Relaxed surfaces of Pb3P2O8 (C2/c)

Miller indices refer to the conventional cell with roughly a = 13.8 Å, b = 5.7 Å, c = 9.4 Å, beta = 102.4°. A slab's termination, or an adsorbate's site, needn't be the most stable one. Unless it was free, the lattice is the bulk crystal's, which may come from another functional.

A (100) slab (32 O, 8 P and 12 Pb atoms), relaxed in r2SCAN:
52
Lattice="5.8535 0 0 0 9.3826 0 0 0 26.0826" pbc="T T F"
Pb 1.829 1.025 7.301
Pb 4.024 5.717 7.301
O 0.326 3.179 7.728
O 5.527 7.87 7.728
O 4.125 0.632 7.77
O 1.729 5.323 7.77
O 2.79 3.069 7.999
O 3.063 7.76 7.999
P 1.523 3.909 8.357
P 4.33 8.6 8.357
O 1.292 0.726 9.466
O 4.561 5.418 9.466
Pb 4.7 2.354 9.604
Pb 1.153 7.045 9.604
O 1.336 4.029 9.877
O 4.518 8.721 9.877
P 1.476 0.817 11.004
P 4.378 5.508 11.004
O 2.748 1.63 11.368
O 3.106 6.321 11.368
O 4.192 4.068 11.541
O 1.661 8.76 11.541
O 0.252 1.509 11.615
O 5.602 6.2 11.615
Pb 1.901 3.785 12.12
Pb 3.953 8.476 12.12
Pb 4.828 2.311 13.963
Pb 1.026 7.003 13.963
O 1.265 2.028 14.541
O 3.178 4.587 14.468
O 4.588 6.719 14.541
O 2.675 9.279 14.468
O 5.675 4.466 14.715
O 0.179 9.157 14.715
P 1.451 0.588 15.079
P 4.402 5.279 15.079
O 4.263 2.067 16.206
O 1.591 6.758 16.206
Pb 1.773 3.742 16.478
Pb 4.08 8.434 16.478
O 1.635 0.679 16.617
O 4.219 5.37 16.617
P 4.45 2.188 17.725
P 1.404 6.879 17.725
O 5.717 3.027 18.083
O 0.136 7.719 18.083
O 4.655 0.773 18.313
O 1.198 5.465 18.313
O 3.253 2.918 18.355
O 2.601 7.609 18.355
Pb 1.097 0.38 18.781
Pb 4.756 5.071 18.781

A (100) slab (48 O, 12 P and 18 Pb atoms), relaxed in r2SCAN with the first 30 atoms held:
78
Lattice="5.8535 0 0 0 9.3826 0 0 0 32.843" pbc="T T F"
Pb 1.897 3.779 12.112
Pb 3.957 8.47 12.112
Pb 4.823 2.317 13.97
Pb 1.03 7.008 13.97
O 1.278 2.038 14.511
O 3.17 4.59 14.468
O 4.576 6.729 14.511
O 2.684 9.281 14.468
O 5.673 4.483 14.676
O 0.181 9.174 14.676
P 1.453 0.599 15.072
P 4.401 5.291 15.072
O 4.244 2.122 16.245
O 1.609 6.813 16.245
Pb 1.773 3.751 16.421
Pb 4.081 8.442 16.421
O 1.609 0.688 16.598
O 4.244 5.379 16.598
P 4.401 2.211 17.771
P 1.453 6.902 17.771
O 5.673 3.018 18.167
O 0.181 7.71 18.167
O 4.576 0.772 18.332
O 1.278 5.464 18.332
O 3.17 2.911 18.375
O 2.684 7.603 18.375
Pb 1.03 0.493 18.873
Pb 4.823 5.184 18.873
Pb 1.897 3.722 20.731
Pb 3.957 8.413 20.731
Pb 1.829 1.021 7.298
Pb 4.025 5.713 7.298
O 0.329 3.172 7.725
O 5.525 7.864 7.725
O 4.125 0.629 7.76
O 1.728 5.32 7.76
O 2.792 3.067 7.993
O 3.061 7.758 7.993
P 1.525 3.907 8.35
P 4.328 8.598 8.35
O 1.298 0.712 9.465
O 4.556 5.403 9.465
Pb 4.698 2.353 9.6
Pb 1.155 7.045 9.6
O 1.34 4.031 9.869
O 4.513 8.723 9.869
P 1.475 0.813 11.003
P 4.378 5.504 11.003
O 2.748 1.626 11.364
O 3.106 6.318 11.364
O 4.198 4.067 11.55
O 1.655 8.758 11.55
O 0.252 1.514 11.605
O 5.602 6.205 11.605
O 5.602 1.296 21.238
O 0.252 5.987 21.238
O 4.198 3.434 21.293
O 1.655 8.126 21.293
O 3.106 1.184 21.479
O 2.748 5.875 21.479
P 4.378 1.997 21.84
P 1.475 6.688 21.84
O 1.34 3.47 22.974
O 4.513 8.161 22.974
Pb 1.155 0.457 23.243
Pb 4.698 5.148 23.243
O 4.556 2.098 23.378
O 1.298 6.789 23.378
P 1.525 3.595 24.493
P 4.328 8.286 24.493
O 2.792 4.435 24.85
O 3.061 9.126 24.85
O 1.728 2.181 25.083
O 0.329 4.329 25.118
O 4.125 6.873 25.083
O 5.525 9.02 25.118
Pb 4.025 1.789 25.545
Pb 1.829 6.48 25.545
